Relaxed point defects in BiIMg2 (I-42d)

Each is one defect in a periodic cell, named by the atoms that it adds and removes. Nearby atoms may have rearranged, and its site needn't be the most stable one. Unless it was free, the lattice is the bulk crystal's, which may come from another functional.

One interstitial H atom (Bi12HI12Mg24, charge +1), loosely relaxed in r2SCAN+rVV10:
49
Lattice="3.2761 -9.8283 -6.8488 3.2761 9.8283 -6.8488 9.8283 -3.2761 6.8488" pbc="T T T"
Bi 6.55 -3.149 -10.186
Mg 4.94 -4.872 -8.751
Mg 5.228 2.338 -8.52
Mg 8.108 -1.694 -8.412
I 6.667 -6.526 -6.96
I 6.461 0.187 -6.995
I 13.009 -0.002 -6.874
Bi 3.326 -9.621 -6.759
Bi 9.772 -3.256 -6.823
Bi 9.825 3.197 -6.77
Bi 3.307 3.385 -6.835
H 4.477 -3.002 -6.209
Mg 4.788 -7.87 -5.184
Mg 8.261 1.557 -5.157
Mg 8.657 -5.054 -5.058
Mg 15.023 -4.834 -5.141
Mg 11.193 -1.626 -5.108
Mg 4.672 5.026 -5.059
Mg 4.143 -3.063 -4.342
Bi 3.527 -0.377 -3.692
Bi 3.449 -5.942 -3.572
I 13.322 -2.933 -3.464
I 6.481 -9.638 -3.398
Bi 9.821 0.067 -3.409
I 6.507 3.287 -3.434
Bi 10.184 -6.591 -3.272
I 6.843 -3.375 -3.267
Mg 11.587 -4.579 -1.899
Mg 4.973 1.223 -1.894
Mg 8.206 -7.843 -1.761
Mg 11.503 -11.643 -1.74
Mg 1.726 -1.115 -1.69
Mg 11.451 1.497 -1.703
Mg 8.144 5.186 -1.71
Mg 8.212 -1.296 -1.633
Mg 5.062 -4.925 -1.46
Bi 12.801 -6.693 -0.421
I 9.841 -3.25 0.002
I 9.883 3.388 -0.004
I 3.262 -3.148 0.09
Bi 6.524 0.077 0.076
Mg 11.292 -8.106 1.619
Mg 11.921 -1.856 1.574
Mg 7.879 -4.882 1.747
Mg 8.156 1.642 1.664
Mg 5.054 -1.513 1.802
I 9.993 -0.173 3.256
Bi 6.509 -3.192 3.446
I 9.763 -6.423 3.465

One interstitial H atom (Bi12HI12Mg24, charge -1), relaxed in r2SCAN+rVV10:
49
Lattice="3.2761 -9.8283 -6.8488 3.2761 9.8283 -6.8488 9.8283 -3.2761 6.8488" pbc="T T T"
Bi 6.533 -3.438 -10.359
Mg 4.722 1.859 -8.781
Mg 8.175 -1.924 -8.724
Mg 4.802 -4.487 -8.462
I 6.563 0.051 -7.314
Bi 9.764 -3.242 -6.857
Bi 3.277 3.114 -6.784
I 6.539 6.451 -6.828
I 6.489 -6.438 -6.733
Bi 3.5 -2.835 -6.636
Bi 9.636 2.953 -6.592
Mg 11.329 -1.587 -5.269
Mg 4.647 -8.187 -5.131
Mg 14.998 -4.946 -5.148
Mg 4.771 4.711 -5.102
Mg 8.476 -4.913 -5.036
Mg 8.17 1.058 -4.957
Mg 5.211 -1.199 -4.901
H 6.794 -0.31 -4.116
I 6.553 -9.84 -3.505
Bi 3.197 -6.501 -3.484
I 13.06 -3.371 -3.549
Bi 9.791 6.537 -3.452
Bi 3.182 0.008 -3.403
I 13.1 3.29 -3.409
Bi 9.87 -6.593 -3.307
I 6.5 -3.496 -3.331
Bi 10.159 -0.065 -3.315
I 6.553 3.178 -3.334
Mg 7.69 -0.969 -2.478
Mg 11.466 -11.69 -1.762
Mg 8.076 -7.938 -1.65
Mg 1.651 -1.504 -1.689
Mg 8.132 5.133 -1.725
Mg 4.896 -5.396 -1.584
Mg 4.675 1.491 -1.598
Mg 11.591 1.489 -1.567
Mg 11.431 -5.08 -1.54
Bi 6.529 0.025 -0.122
I 9.951 -9.755 -0.045
I 9.653 -3.321 0.017
I 9.801 3.279 0.012
Mg 11.839 -7.971 1.644
Mg 5.16 -1.659 1.605
Mg 7.875 -4.991 1.652
Mg 11.501 -1.78 1.668
Mg 7.903 1.592 1.711
I 9.797 0.039 3.445
Bi 9.829 -3.29 6.818

One interstitial H atom (Bi12HI12Mg24, atomic moments summing to 0.6 μB), loosely relaxed in r2SCAN+rVV10:
49
Lattice="3.2761 -9.8283 -6.8488 3.2761 9.8283 -6.8488 9.8283 -3.2761 6.8488" pbc="T T T"
Bi 6.504 -3.436 -10.371
Mg 8.21 -1.963 -8.766
Mg 4.729 1.884 -8.815
Mg 4.84 -4.581 -8.471
I 6.466 -0.012 -7.373
Bi 9.727 -3.213 -6.8
I 6.585 6.398 -6.807
Bi 3.302 9.8 -6.839
I 6.517 -6.469 -6.736
Bi 3.508 -2.929 -6.676
Bi 9.79 2.731 -6.431
Mg 11.362 -1.535 -5.318
Mg 4.595 4.718 -5.238
Mg 4.708 -8.219 -5.11
Mg 14.965 -4.905 -5.106
Mg 7.74 1.138 -5.051
Mg 8.418 -4.901 -5.002
Mg 5.126 -1.317 -4.916
H 6.703 -0.281 -4.156
Bi 10.162 0.38 -3.642
I 6.617 -9.9 -3.529
I 12.976 -3.306 -3.538
Bi 3.351 -6.524 -3.391
Bi 3.207 0.029 -3.407
I 6.452 3.254 -3.413
Bi 9.785 6.534 -3.444
Bi 9.819 -6.591 -3.288
I 6.563 -3.424 -3.256
Mg 7.733 -0.816 -2.605
Mg 11.525 -11.737 -1.775
Mg 8.095 5.193 -1.7
Mg 8.16 -8.107 -1.641
Mg 1.73 -1.463 -1.634
Mg 4.724 1.486 -1.604
Mg 11.539 1.648 -1.555
Mg 11.402 -5.131 -1.5
Mg 4.97 -5.49 -1.394
Bi 6.643 0.039 -0.172
Bi 12.933 -0.217 -0.056
I 10.066 -9.802 -0.015
I 9.761 3.355 0.036
I 9.622 -3.393 0.057
Mg 5.25 -1.674 1.532
Mg 11.446 -1.804 1.7
Mg 7.895 1.629 1.731
Mg 11.945 -7.997 1.751
Mg 7.928 -5.051 1.784
I 9.787 0.03 3.437
I 9.93 -6.518 3.506
